Relaxed structures from a DFT study of these cases:
- (dimethylamino)trimethylsilane adsorbed on bare tetragonal W2N(001), of the β-Mo2N type
- the reaction SiMe3(NMe2) → C5H14NSi* + H* (by C-H scission, on the surface's metal atoms; SiMe3(NMe2) = (dimethylamino)trimethylsilane) on bare tetragonal W2N(001), of the β-Mo2N type
- the reaction SiMe3(NMe2) → SiMe3* + NMe2* (SiMe3(NMe2) = (dimethylamino)trimethylsilane) on bare tetragonal W2N(001), of the β-Mo2N type

They can include metastable forms and reference structures, such as a clean host or a free molecule. Learned potentials proposed many of the starting structures, and made any amorphous part.

A slab (32 N and 64 W atoms), relaxed in r2SCAN+rVV10 with the first 48 atoms held:
96
Lattice="12.1025 0 0 0 12.1025 0 0 0 27.5" pbc="T T F"
W 3.026 0 6
W 9.077 0 6
W 0 3.026 6
W 6.051 3.026 6
W 3.026 6.051 6
W 9.077 6.051 6
W 0 9.077 6
W 6.051 9.077 6
N 4.538 1.513 6.143
N 10.59 1.513 6.143
N 1.513 4.538 6.143
N 7.564 4.538 6.143
N 4.538 7.564 6.143
N 10.59 7.564 6.143
N 1.513 10.59 6.143
N 7.564 10.59 6.143
W 0 0 6.286
W 6.051 0 6.286
W 3.026 3.026 6.286
W 9.077 3.026 6.286
W 0 6.051 6.286
W 6.051 6.051 6.286
W 3.026 9.077 6.286
W 9.077 9.077 6.286
W 1.513 1.513 7.96
W 7.564 1.513 7.96
W 4.538 4.538 7.96
W 10.59 4.538 7.96
W 1.513 7.564 7.96
W 7.564 7.564 7.96
W 4.538 10.59 7.96
W 10.59 10.59 7.96
N 3.026 0 8.103
N 9.077 0 8.103
N 0 3.026 8.103
N 6.051 3.026 8.103
N 3.026 6.051 8.103
N 9.077 6.051 8.103
N 0 9.077 8.103
N 6.051 9.077 8.103
W 4.538 1.513 8.246
W 10.59 1.513 8.246
W 1.513 4.538 8.246
W 7.564 4.538 8.246
W 4.538 7.564 8.246
W 10.59 7.564 8.246
W 1.513 10.59 8.246
W 7.564 10.59 8.246
W 0 0 10.138
W 6.049 0.001 10.138
N 1.513 1.512 10.075
N 7.563 1.512 10.076
W 3.025 3.025 10.136
W 9.078 3.024 10.138
N 4.539 4.537 10.076
N 10.59 4.537 10.075
W 0.001 6.051 10.139
W 6.051 6.052 10.139
N 1.513 7.562 10.075
N 7.565 7.564 10.075
W 3.024 9.077 10.136
W 9.077 9.078 10.138
N 4.537 10.589 10.075
N 10.59 10.589 10.075
W 3.026 -0.001 10.344
W 9.078 0.001 10.343
W 0.001 3.025 10.343
W 6.052 3.026 10.343
W 3.027 6.05 10.344
W 9.078 6.051 10.343
W 0.001 9.077 10.343
W 6.052 9.077 10.343
W 4.536 1.513 11.977
W 10.588 1.51 11.978
W 1.516 4.538 11.978
W 7.569 4.538 11.975
W 4.537 7.563 11.977
W 10.587 7.562 11.977
W 1.514 10.587 11.978
W 7.567 10.589 11.976
W 1.513 1.512 12.084
W 7.562 1.513 12.084
W 4.545 4.539 12.084
W 10.594 4.537 12.084
W 1.512 7.563 12.084
W 7.562 7.563 12.084
W 4.544 10.589 12.084
W 10.594 10.588 12.083
N 0.002 -0.001 12.348
N 6.052 0 12.35
N 3.027 3.026 12.346
N 9.079 3.024 12.347
N 0.001 6.051 12.348
N 6.053 6.05 12.35
N 3.028 9.077 12.345
N 9.078 9.077 12.346

A slab (5 C, 15 H, 33 N, 1 Si and 64 W atoms), relaxed in r2SCAN+rVV10 with the first 48 atoms held:
118
Lattice="12.1025 0 0 0 12.1025 0 0 0 27.5" pbc="T T F"
W 3.026 0 6
W 9.077 0 6
W 0 3.026 6
W 6.051 3.026 6
W 3.026 6.051 6
W 9.077 6.051 6
W 0 9.077 6
W 6.051 9.077 6
N 4.538 1.513 6.143
N 10.59 1.513 6.143
N 1.513 4.538 6.143
N 7.564 4.538 6.143
N 4.538 7.564 6.143
N 10.59 7.564 6.143
N 1.513 10.59 6.143
N 7.564 10.59 6.143
W 0 0 6.286
W 6.051 0 6.286
W 3.026 3.026 6.286
W 9.077 3.026 6.286
W 0 6.051 6.286
W 6.051 6.051 6.286
W 3.026 9.077 6.286
W 9.077 9.077 6.286
W 1.513 1.513 7.96
W 7.564 1.513 7.96
W 4.538 4.538 7.96
W 10.59 4.538 7.96
W 1.513 7.564 7.96
W 7.564 7.564 7.96
W 4.538 10.59 7.96
W 10.59 10.59 7.96
N 3.026 0 8.103
N 9.077 0 8.103
N 0 3.026 8.103
N 6.051 3.026 8.103
N 3.026 6.051 8.103
N 9.077 6.051 8.103
N 0 9.077 8.103
N 6.051 9.077 8.103
W 4.538 1.513 8.246
W 10.59 1.513 8.246
W 1.513 4.538 8.246
W 7.564 4.538 8.246
W 4.538 7.564 8.246
W 10.59 7.564 8.246
W 1.513 10.59 8.246
W 7.564 10.59 8.246
N 4.541 10.584 10.046
W 12.101 0.005 10.136
N 1.517 1.509 10.074
N 7.553 1.498 10.076
W 3.021 3.027 10.135
W 9.072 3.02 10.136
N 4.537 4.543 10.075
N 10.591 4.538 10.078
W 0.007 6.057 10.138
W 6.042 6.065 10.139
N 1.526 7.574 10.075
N 7.555 7.573 10.067
W 3.046 9.09 10.136
W 9.063 9.087 10.138
N 10.585 10.591 10.075
W 6.035 12.079 10.145
W 9.084 0.007 10.341
W 6.061 3.035 10.333
W 12.101 3.026 10.341
W 3.02 6.045 10.341
W 9.08 6.047 10.335
W 12.094 9.068 10.332
W 6.041 9.089 10.36
W 3.036 12.095 10.355
W 4.546 1.538 11.963
W 10.589 1.511 11.977
W 1.516 4.537 11.977
W 7.566 4.538 11.976
W 4.534 7.557 11.984
W 10.587 7.564 11.976
W 1.493 10.577 11.961
W 7.577 10.591 11.985
W 1.513 1.51 12.079
W 7.602 1.564 12.083
W 4.542 4.522 12.082
W 10.592 4.537 12.083
W 1.458 7.521 12.082
W 7.588 7.536 12.068
W 10.615 10.59 12.082
W 4.531 10.613 12.157
N 6.065 0.034 12.3
N 3.017 3.029 12.348
N 6.059 6.04 12.334
N 2.998 9.068 12.286
N 9.09 9.07 12.329
N -0.001 0.009 12.351
N 9.098 3.045 12.362
N 12.081 6.029 12.364
H 4.151 7.814 14.255
H 7.318 10.994 14.251
H 3.946 0.768 14.424
H 2.261 11.177 14.424
N 4.338 10.795 14.503
H 5.836 7.305 14.598
H 7.825 9.302 14.571
H 5.651 0.362 14.725
H 2.675 9.471 14.71
C 2.951 10.496 14.946
C 4.625 0.08 14.951
C 4.993 7.893 14.971
C 7.244 10.143 14.958
Si 5.478 9.662 15.355
H 4.619 7.388 15.867
H 7.761 10.506 15.853
H 4.44 0.188 16.026
H 2.84 10.67 16.022
C 5.277 9.874 17.206
H 4.275 9.629 17.563
H 5.535 10.875 17.556
H 5.968 9.178 17.693

A slab (5 C, 15 H, 33 N, 1 Si and 64 W atoms), relaxed in r2SCAN+rVV10 with the first 48 atoms held:
118
Lattice="12.1025 0 0 0 12.1025 0 0 0 27.5" pbc="T T F"
W 3.026 0 6
W 9.077 0 6
W 0 3.026 6
W 6.051 3.026 6
W 3.026 6.051 6
W 9.077 6.051 6
W 0 9.077 6
W 6.051 9.077 6
N 4.538 1.513 6.143
N 10.59 1.513 6.143
N 1.513 4.538 6.143
N 7.564 4.538 6.143
N 4.538 7.564 6.143
N 10.59 7.564 6.143
N 1.513 10.59 6.143
N 7.564 10.59 6.143
W 0 0 6.286
W 6.051 0 6.286
W 3.026 3.026 6.286
W 9.077 3.026 6.286
W 0 6.051 6.286
W 6.051 6.051 6.286
W 3.026 9.077 6.286
W 9.077 9.077 6.286
W 1.513 1.513 7.96
W 7.564 1.513 7.96
W 4.538 4.538 7.96
W 10.59 4.538 7.96
W 1.513 7.564 7.96
W 7.564 7.564 7.96
W 4.538 10.59 7.96
W 10.59 10.59 7.96
N 3.026 0 8.103
N 9.077 0 8.103
N 0 3.026 8.103
N 6.051 3.026 8.103
N 3.026 6.051 8.103
N 9.077 6.051 8.103
N 0 9.077 8.103
N 6.051 9.077 8.103
W 4.538 1.513 8.246
W 10.59 1.513 8.246
W 1.513 4.538 8.246
W 7.564 4.538 8.246
W 4.538 7.564 8.246
W 10.59 7.564 8.246
W 1.513 10.59 8.246
W 7.564 10.59 8.246
W 0.013 0.013 10.135
W 6.032 0.01 10.109
N 1.523 1.515 10.057
N 7.551 1.509 10.062
W 3.036 3.005 10.111
W 9.07 3.018 10.141
N 4.535 4.525 10.062
N 10.585 4.53 10.081
W 0.003 6.046 10.135
W 6.045 6.043 10.141
N 1.521 7.571 10.077
N 7.556 7.56 10.081
W 3.04 9.09 10.135
W 9.073 9.079 10.136
N 4.541 10.6 10.057
N 10.596 10.598 10.077
W 0.008 3.024 10.346
W 6.057 3.032 10.344
W 3.021 6.05 10.336
W 9.082 6.057 10.344
W 6.05 9.086 10.346
W 12.088 9.063 10.335
W 9.076 12.1 10.336
W 3.024 12.1 10.355
W 4.558 1.53 12.035
W 10.586 1.504 11.976
W 1.528 4.532 11.976
W 7.583 4.557 11.967
W 4.53 7.558 11.975
W 10.587 7.56 11.978
W 1.473 10.55 11.953
W 7.559 10.604 11.976
W 1.473 1.469 12.093
W 7.629 1.548 12.069
W 10.608 4.544 12.086
W 4.569 4.604 12.069
W 1.485 7.533 12.083
W 7.567 7.585 12.086
W 4.494 10.549 12.093
W 10.558 10.563 12.083
N 3.025 3.044 12.256
N 2.993 9.041 12.329
N 6.072 12.101 12.254
N 12.068 12.069 12.329
N 9.108 3.053 12.36
N 12.094 6.043 12.353
N 6.079 6.08 12.36
N 9.071 9.068 12.353
H 1.757 1.964 14.23
H 4.999 10.831 14.225
H 6.842 2.139 14.342
H 5.166 3.813 14.345
N 4.77 1.74 14.442
H 1.312 0.219 14.473
H 3.251 10.388 14.456
H 6.439 0.424 14.655
H 3.452 3.407 14.657
C 1.867 1.067 14.886
C 6.159 1.451 14.876
C 4.479 3.127 14.878
C 4.099 10.938 14.877
Si 3.637 0.604 15.286
H 1.33 1.385 15.786
H 4.41 10.393 15.774
H 6.287 1.647 15.946
H 4.675 3.255 15.949
C 3.846 0.804 17.137
H 4.849 0.551 17.485
H 3.601 1.807 17.491
H 3.153 0.114 17.628

A slab (5 C, 15 H, 33 N, 1 Si and 64 W atoms), relaxed in r2SCAN+rVV10 with the first 48 atoms held:
118
Lattice="12.1025 0 0 0 12.1025 0 0 0 27.5" pbc="T T F"
W 3.026 0 6
W 9.077 0 6
W 0 3.026 6
W 6.051 3.026 6
W 3.026 6.051 6
W 9.077 6.051 6
W 0 9.077 6
W 6.051 9.077 6
N 4.538 1.513 6.143
N 10.59 1.513 6.143
N 1.513 4.538 6.143
N 7.564 4.538 6.143
N 4.538 7.564 6.143
N 10.59 7.564 6.143
N 1.513 10.59 6.143
N 7.564 10.59 6.143
W 0 0 6.286
W 6.051 0 6.286
W 3.026 3.026 6.286
W 9.077 3.026 6.286
W 0 6.051 6.286
W 6.051 6.051 6.286
W 3.026 9.077 6.286
W 9.077 9.077 6.286
W 1.513 1.513 7.96
W 7.564 1.513 7.96
W 4.538 4.538 7.96
W 10.59 4.538 7.96
W 1.513 7.564 7.96
W 7.564 7.564 7.96
W 4.538 10.59 7.96
W 10.59 10.59 7.96
N 3.026 0 8.103
N 9.077 0 8.103
N 0 3.026 8.103
N 6.051 3.026 8.103
N 3.026 6.051 8.103
N 9.077 6.051 8.103
N 0 9.077 8.103
N 6.051 9.077 8.103
W 4.538 1.513 8.246
W 10.59 1.513 8.246
W 1.513 4.538 8.246
W 7.564 4.538 8.246
W 4.538 7.564 8.246
W 10.59 7.564 8.246
W 1.513 10.59 8.246
W 7.564 10.59 8.246
N 4.54 10.587 10.046
W 0.008 0.003 10.137
N 1.521 1.509 10.078
N 7.557 1.502 10.072
W 3.021 3.023 10.135
W 9.074 3.019 10.137
N 4.54 4.546 10.073
N 10.593 4.538 10.077
W 0.004 6.054 10.132
W 6.047 6.063 10.145
N 1.529 7.575 10.069
N 7.557 7.57 10.075
W 9.071 9.074 10.137
N 10.592 10.589 10.074
W 6.035 12.087 10.117
W 3.05 9.094 10.155
W 9.092 0.011 10.334
W 6.059 3.032 10.331
W 12.1 3.023 10.345
W 3.009 6.034 10.34
W 9.073 6.044 10.337
W 12.095 9.069 10.333
W 6.035 9.082 10.365
W 3.033 12.078 10.361
W 4.556 1.539 11.96
W 10.595 1.507 11.98
W 1.514 4.534 11.978
W 7.562 4.54 11.978
W 4.527 7.549 11.996
W 10.584 7.566 11.975
W 1.496 10.581 11.977
W 7.587 10.607 11.955
W 1.519 1.504 12.084
W 7.607 1.556 12.079
W 4.534 4.497 12.079
W 10.584 4.541 12.082
W 1.448 7.517 12.071
W 7.59 7.561 12.08
W 10.588 10.585 12.081
W 4.554 10.596 12.158
N 6.068 0.028 12.268
N 12.094 0.001 12.347
N 6.06 6.027 12.328
N 2.987 9.063 12.31
N 3.011 3.018 12.356
N 9.099 3.039 12.361
N 12.077 6.028 12.364
N 9.081 9.078 12.354
H 3.568 7.264 14.122
H 5.302 7.856 14.152
H 6.794 11.304 14.413
H 1.794 10.51 14.469
N 4.764 10.68 14.517
H 4.959 0.688 14.564
H 6.571 9.55 14.627
H 3.293 0.103 14.728
C 4.363 7.735 14.732
C 6.194 10.534 14.911
C 4.327 12.016 15.013
H 1.398 8.908 15.088
C 2.005 9.796 15.28
Si 3.823 9.393 15.403
H 4.6 7.003 15.507
H 6.321 10.675 15.99
H 4.437 12.09 16.102
H 1.645 10.261 16.202
C 4.289 9.422 17.215
H 5.308 9.081 17.402
H 3.618 8.728 17.732
H 4.158 10.398 17.685

A slab (5 C, 15 H, 33 N, 1 Si and 64 W atoms), relaxed in r2SCAN+rVV10 with the first 48 atoms held:
118
Lattice="12.1025 0 0 0 12.1025 0 0 0 27.5" pbc="T T F"
W 3.026 0 6
W 9.077 0 6
W 0 3.026 6
W 6.051 3.026 6
W 3.026 6.051 6
W 9.077 6.051 6
W 0 9.077 6
W 6.051 9.077 6
N 4.538 1.513 6.143
N 10.59 1.513 6.143
N 1.513 4.538 6.143
N 7.564 4.538 6.143
N 4.538 7.564 6.143
N 10.59 7.564 6.143
N 1.513 10.59 6.143
N 7.564 10.59 6.143
W 0 0 6.286
W 6.051 0 6.286
W 3.026 3.026 6.286
W 9.077 3.026 6.286
W 0 6.051 6.286
W 6.051 6.051 6.286
W 3.026 9.077 6.286
W 9.077 9.077 6.286
W 1.513 1.513 7.96
W 7.564 1.513 7.96
W 4.538 4.538 7.96
W 10.59 4.538 7.96
W 1.513 7.564 7.96
W 7.564 7.564 7.96
W 4.538 10.59 7.96
W 10.59 10.59 7.96
N 3.026 0 8.103
N 9.077 0 8.103
N 0 3.026 8.103
N 6.051 3.026 8.103
N 3.026 6.051 8.103
N 9.077 6.051 8.103
N 0 9.077 8.103
N 6.051 9.077 8.103
W 4.538 1.513 8.246
W 10.59 1.513 8.246
W 1.513 4.538 8.246
W 7.564 4.538 8.246
W 4.538 7.564 8.246
W 10.59 7.564 8.246
W 1.513 10.59 8.246
W 7.564 10.59 8.246
N 4.544 10.585 10.047
W -0.001 0.006 10.135
N 1.517 1.509 10.074
N 7.554 1.501 10.075
W 3.022 3.027 10.136
W 9.071 3.02 10.138
N 4.537 4.543 10.074
N 10.592 4.538 10.078
W 0.007 6.057 10.137
W 6.04 6.066 10.138
N 1.527 7.575 10.076
N 7.553 7.572 10.068
W 3.049 9.091 10.143
W 9.063 9.087 10.14
N 10.586 10.59 10.076
W 6.037 12.081 10.138
W 9.082 0.005 10.34
W 0 3.027 10.342
W 6.06 3.033 10.333
W 3.02 6.046 10.341
W 9.081 6.048 10.333
W 12.094 9.068 10.333
W 6.042 9.088 10.363
W 3.034 12.093 10.355
W 4.551 1.531 11.962
W 10.593 1.509 11.978
W 1.513 4.539 11.976
W 7.563 4.54 11.975
W 4.539 7.552 11.989
W 10.593 7.56 11.976
W 1.487 10.582 11.962
W 7.574 10.597 11.98
W 1.518 1.515 12.079
W 7.605 1.562 12.083
W 4.537 4.513 12.081
W 10.588 4.536 12.083
W 1.46 7.525 12.082
W 7.604 7.543 12.068
W 10.601 10.584 12.083
W 4.519 10.606 12.157
N 6.064 0.027 12.295
N 12.099 0.009 12.346
N 6.062 6.038 12.323
N 2.993 9.067 12.293
N 9.089 9.072 12.342
N 3.018 3.026 12.352
N 9.096 3.044 12.362
N 12.083 6.029 12.365
H 4.063 7.833 14.217
H 7.311 10.919 14.314
H 3.959 0.768 14.448
H 5.78 7.326 14.445
H 2.248 11.209 14.397
N 4.317 10.789 14.505
H 5.661 0.33 14.719
H 7.809 9.259 14.733
H 2.628 9.499 14.713
C 4.944 7.87 14.892
C 2.92 10.523 14.937
C 4.634 0.065 14.96
C 7.199 10.107 15.055
Si 5.417 9.62 15.363
H 4.619 7.295 15.764
H 4.468 0.167 16.038
H 7.653 10.507 15.967
H 2.801 10.713 16.009
C 5.131 9.76 17.21
H 4.126 9.458 17.51
H 5.327 10.758 17.608
H 5.83 9.077 17.702

A slab (5 C, 15 H, 33 N, 1 Si and 64 W atoms), relaxed in r2SCAN+rVV10 with the first 48 atoms held:
118
Lattice="12.1025 0 0 0 12.1025 0 0 0 27.5" pbc="T T F"
W 3.026 0 6
W 9.077 0 6
W 0 3.026 6
W 6.051 3.026 6
W 3.026 6.051 6
W 9.077 6.051 6
W 0 9.077 6
W 6.051 9.077 6
N 4.538 1.513 6.143
N 10.59 1.513 6.143
N 1.513 4.538 6.143
N 7.564 4.538 6.143
N 4.538 7.564 6.143
N 10.59 7.564 6.143
N 1.513 10.59 6.143
N 7.564 10.59 6.143
W 0 0 6.286
W 6.051 0 6.286
W 3.026 3.026 6.286
W 9.077 3.026 6.286
W 0 6.051 6.286
W 6.051 6.051 6.286
W 3.026 9.077 6.286
W 9.077 9.077 6.286
W 1.513 1.513 7.96
W 7.564 1.513 7.96
W 4.538 4.538 7.96
W 10.59 4.538 7.96
W 1.513 7.564 7.96
W 7.564 7.564 7.96
W 4.538 10.59 7.96
W 10.59 10.59 7.96
N 3.026 0 8.103
N 9.077 0 8.103
N 0 3.026 8.103
N 6.051 3.026 8.103
N 3.026 6.051 8.103
N 9.077 6.051 8.103
N 0 9.077 8.103
N 6.051 9.077 8.103
W 4.538 1.513 8.246
W 10.59 1.513 8.246
W 1.513 4.538 8.246
W 7.564 4.538 8.246
W 4.538 7.564 8.246
W 10.59 7.564 8.246
W 1.513 10.59 8.246
W 7.564 10.59 8.246
N 4.545 10.587 10.046
W -0.001 0.004 10.135
N 1.517 1.509 10.074
N 7.554 1.499 10.075
W 3.021 3.027 10.136
W 9.07 3.019 10.138
N 4.538 4.543 10.075
N 10.589 4.536 10.078
W 0.005 6.056 10.136
W 6.041 6.066 10.137
N 1.526 7.574 10.077
N 7.555 7.574 10.067
W 3.051 9.093 10.146
W 9.064 9.086 10.138
N 10.586 10.591 10.074
W 6.039 12.082 10.135
W 9.083 0.007 10.34
W 0 3.028 10.342
W 6.059 3.034 10.333
W 3.02 6.045 10.34
W 9.082 6.049 10.333
W 12.092 9.066 10.334
W 6.038 9.085 10.361
W 3.033 12.092 10.354
W 4.551 1.533 11.962
W 10.592 1.511 11.975
W 1.515 4.54 11.978
W 7.564 4.54 11.974
W 4.538 7.55 11.982
W 10.591 7.563 11.977
W 1.487 10.582 11.963
W 7.57 10.593 11.987
W 1.515 1.51 12.079
W 7.609 1.571 12.082
W 4.536 4.515 12.082
W 10.59 4.538 12.083
W 1.466 7.527 12.083
W 7.591 7.534 12.067
W 10.608 10.589 12.081
W 4.51 10.594 12.157
N 6.057 0.027 12.281
N 12.1 0.009 12.349
N 3.015 3.026 12.35
N 6.056 6.037 12.331
N 2.992 9.059 12.304
N 9.089 9.068 12.329
N 9.1 3.047 12.365
N 12.084 6.031 12.361
H 7.307 11.029 14.206
H 4.196 7.8 14.283
H 3.922 0.759 14.412
H 2.256 11.144 14.447
H 7.842 9.34 14.531
N 4.339 10.792 14.503
H 5.877 7.309 14.647
H 5.634 0.376 14.706
H 2.698 9.447 14.734
C 4.613 0.084 14.94
C 7.259 10.179 14.918
C 5.031 7.903 15.003
C 2.962 10.476 14.964
Si 5.505 9.682 15.351
H 7.789 10.559 15.798
H 4.657 7.421 15.912
H 4.434 0.197 16.015
H 2.862 10.653 16.041
C 5.336 9.918 17.202
H 5.596 10.925 17.533
H 4.341 9.674 17.579
H 6.038 9.231 17.686

A slab (5 C, 15 H, 33 N, 1 Si and 64 W atoms), relaxed in r2SCAN+rVV10 with the first 48 atoms held:
118
Lattice="12.1025 0 0 0 12.1025 0 0 0 27.5" pbc="T T F"
W 3.026 0 6
W 9.077 0 6
W 0 3.026 6
W 6.051 3.026 6
W 3.026 6.051 6
W 9.077 6.051 6
W 0 9.077 6
W 6.051 9.077 6
N 4.538 1.513 6.143
N 10.59 1.513 6.143
N 1.513 4.538 6.143
N 7.564 4.538 6.143
N 4.538 7.564 6.143
N 10.59 7.564 6.143
N 1.513 10.59 6.143
N 7.564 10.59 6.143
W 0 0 6.286
W 6.051 0 6.286
W 3.026 3.026 6.286
W 9.077 3.026 6.286
W 0 6.051 6.286
W 6.051 6.051 6.286
W 3.026 9.077 6.286
W 9.077 9.077 6.286
W 1.513 1.513 7.96
W 7.564 1.513 7.96
W 4.538 4.538 7.96
W 10.59 4.538 7.96
W 1.513 7.564 7.96
W 7.564 7.564 7.96
W 4.538 10.59 7.96
W 10.59 10.59 7.96
N 3.026 0 8.103
N 9.077 0 8.103
N 0 3.026 8.103
N 6.051 3.026 8.103
N 3.026 6.051 8.103
N 9.077 6.051 8.103
N 0 9.077 8.103
N 6.051 9.077 8.103
W 4.538 1.513 8.246
W 10.59 1.513 8.246
W 1.513 4.538 8.246
W 7.564 4.538 8.246
W 4.538 7.564 8.246
W 10.59 7.564 8.246
W 1.513 10.59 8.246
W 7.564 10.59 8.246
N 1.522 1.521 10.078
N 7.556 1.509 10.081
W 3.042 3.039 10.137
W 9.073 3.028 10.135
N 10.597 4.546 10.076
N 4.543 4.55 10.057
W 0.012 6.064 10.135
W 6.033 6.061 10.105
N 1.521 7.566 10.058
N 7.55 7.561 10.062
W 3.035 9.057 10.112
W 9.069 9.07 10.142
N 4.535 10.577 10.063
N 10.586 10.58 10.082
W 0.003 12.097 10.136
W 6.046 12.096 10.14
W 9.085 0.007 10.343
W 6.049 3.034 10.348
W 12.088 3.01 10.336
W 9.076 6.048 10.335
W 0.011 9.078 10.347
W 6.058 9.084 10.345
W 3.022 12.101 10.335
W 3.024 6.05 10.354
W 4.532 1.507 11.976
W 10.589 1.51 11.98
W 1.47 4.501 11.952
W 7.555 4.555 11.976
W 4.559 7.579 12.035
W 10.589 7.556 11.974
W 1.527 10.583 11.978
W 7.582 10.611 11.966
W 1.486 1.479 12.084
W 7.569 1.533 12.086
W 4.484 4.495 12.094
W 10.554 4.514 12.083
W 1.478 7.521 12.093
W 7.635 7.602 12.07
W 10.608 10.595 12.087
W 4.569 10.657 12.07
N 6.07 6.05 12.247
N 2.989 2.986 12.33
N 12.069 6.02 12.328
N 3.027 9.096 12.258
N 6.079 0.028 12.36
N 9.07 3.017 12.352
N 9.11 9.106 12.362
N 12.094 12.095 12.355
H 5.003 4.774 14.211
H 1.761 8.014 14.231
H 6.847 8.188 14.342
H 3.254 4.334 14.446
N 4.775 7.787 14.44
H 5.172 9.86 14.353
H 1.314 6.27 14.474
H 6.445 6.471 14.647
H 3.457 9.454 14.659
C 4.104 4.882 14.865
C 1.872 7.116 14.886
C 6.164 7.497 14.872
C 4.484 9.173 14.881
Si 3.643 6.649 15.281
H 4.417 4.334 15.759
H 1.339 7.433 15.789
H 6.293 7.688 15.943
H 4.677 9.296 15.953
C 3.854 6.841 17.132
H 4.857 6.587 17.478
H 3.607 7.842 17.492
H 3.162 6.147 17.62

A slab (5 C, 15 H, 33 N, 1 Si and 64 W atoms, net moment 0.1 μB), relaxed in r2SCAN+rVV10 with the first 48 atoms held:
118
Lattice="12.1025 0 0 0 12.1025 0 0 0 27.5" pbc="T T F"
W 3.026 0 6
W 9.077 0 6
W 0 3.026 6
W 6.051 3.026 6
W 3.026 6.051 6
W 9.077 6.051 6
W 0 9.077 6
W 6.051 9.077 6
N 4.538 1.513 6.143
N 10.59 1.513 6.143
N 1.513 4.538 6.143
N 7.564 4.538 6.143
N 4.538 7.564 6.143
N 10.59 7.564 6.143
N 1.513 10.59 6.143
N 7.564 10.59 6.143
W 0 0 6.286
W 6.051 0 6.286
W 3.026 3.026 6.286
W 9.077 3.026 6.286
W 0 6.051 6.286
W 6.051 6.051 6.286
W 3.026 9.077 6.286
W 9.077 9.077 6.286
W 1.513 1.513 7.96
W 7.564 1.513 7.96
W 4.538 4.538 7.96
W 10.59 4.538 7.96
W 1.513 7.564 7.96
W 7.564 7.564 7.96
W 4.538 10.59 7.96
W 10.59 10.59 7.96
N 3.026 0 8.103
N 9.077 0 8.103
N 0 3.026 8.103
N 6.051 3.026 8.103
N 3.026 6.051 8.103
N 9.077 6.051 8.103
N 0 9.077 8.103
N 6.051 9.077 8.103
W 4.538 1.513 8.246
W 10.59 1.513 8.246
W 1.513 4.538 8.246
W 7.564 4.538 8.246
W 4.538 7.564 8.246
W 10.59 7.564 8.246
W 1.513 10.59 8.246
W 7.564 10.59 8.246
N 4.541 10.588 10.024
W 0.023 0.025 10.122
N 1.528 1.512 10.053
N 7.547 1.506 10.059
W 3.026 3 10.1
W 9.071 3.022 10.144
N 4.533 4.525 10.064
N 10.583 4.53 10.083
W 0 6.043 10.139
W 6.052 6.047 10.142
N 1.514 7.572 10.07
N 7.556 7.564 10.086
W 3.064 9.098 10.116
W 9.072 9.072 10.136
N 10.602 10.599 10.071
W 6.02 12.084 10.094
W 9.068 0.001 10.326
W 0.007 3.02 10.347
W 6.072 3.048 10.336
W 3.033 6.061 10.328
W 9.085 6.06 10.346
W 12.07 9.046 10.327
W 6.032 9.099 10.363
W 3.043 12.094 10.382
W 10.589 1.495 11.974
W 4.595 1.565 12.008
W 1.538 4.523 11.971
W 7.586 4.563 11.967
W 4.509 7.56 11.973
W 10.577 7.556 11.967
W 1.45 10.516 11.987
W 7.577 10.619 11.962
W 1.466 1.491 12.106
W 7.631 1.559 12.068
W 10.622 4.546 12.086
W 4.584 4.626 12.068
W 1.498 7.502 12.067
W 7.563 7.59 12.091
W 10.515 10.578 12.068
N 3.044 3.047 12.236
W 4.475 10.612 12.19
N 6.083 12.101 12.225
N 3.017 9.033 12.279
N 12.051 12.078 12.284
N 9.112 3.061 12.361
N 12.1 6.046 12.369
N 6.088 6.086 12.372
N 9.069 9.063 12.375
H 1.348 10.396 13.717
H 1.91 1.952 14.172
H 1.419 0.172 14.262
N 4.84 1.706 14.345
H 6.906 2.173 14.26
H 5.155 3.796 14.4
C 4.287 10.873 14.362
H 6.535 0.43 14.541
C 1.991 0.984 14.727
H 3.459 3.302 14.654
H 3.558 10.136 14.722
C 6.234 1.448 14.77
C 4.491 3.044 14.869
H 5.236 10.624 14.859
Si 3.755 0.399 15.047
H 1.47 1.229 15.658
H 6.358 1.627 15.844
H 4.663 3.099 15.95
C 3.98 0.447 16.912
H 4.983 0.148 17.222
H 3.286 11.824 17.347
H 3.751 1.417 17.359
